Relaxed crystal structures

NaGa2 (Imma), relaxed in r2SCAN:
{"group": "Imma", "cell": {"a": 4.351, "b": 7.245, "c": 7.722}, "sites": [["Na", "4e", 0, 0.25, 0.0628], ["Ga", "8h", 0, 0.0643, 0.6602]]}

CaGa2 (Imma), relaxed in r2SCAN:
{"group": "Imma", "cell": {"a": 4.51, "b": 7.347, "c": 7.588}, "sites": [["Ca", "4e", 0, 0.25, 0.043], ["Ga", "8h", 0, 0.0614, 0.6612]]}

BaAl2 (Imma), relaxed in r2SCAN:
{"group": "Imma", "cell": {"a": 4.96, "b": 8.424, "c": 7.813}, "sites": [["Ba", "4e", 0, 0.25, 0.0658], ["Al", "8h", 0, 0.0792, 0.6583]]}

BaGa2 (Imma), relaxed in r2SCAN:
{"group": "Imma", "cell": {"a": 4.907, "b": 8.163, "c": 7.738}, "sites": [["Ba", "4e", 0, 0.25, 0.0587], ["Ga", "8h", 0, 0.0775, 0.6581]]}

KGa2 (Imma), relaxed in r2SCAN:
{"group": "Imma", "cell": {"a": 4.606, "b": 8.174, "c": 7.759}, "sites": [["K", "4e", 0, 0.25, 0.0895], ["Ga", "8h", 0, 0.0866, 0.6587]]}

BaGe2 (Cmmm), relaxed in r2SCAN:
{"group": "Cmmm", "cell": {"a": 4.249, "b": 8.165, "c": 4.931}, "sites": [["Ba", "2a", 0, 0, 0], ["Ge", "4j", 0, 0.336, 0.5]]}

KIn2 (Imma), relaxed in r2SCAN:
{"group": "Imma", "cell": {"a": 5.082, "b": 8.609, "c": 8.758}, "sites": [["K", "4e", 0, 0.25, 0.0677], ["In", "8h", 0, 0.0715, 0.6607]]}
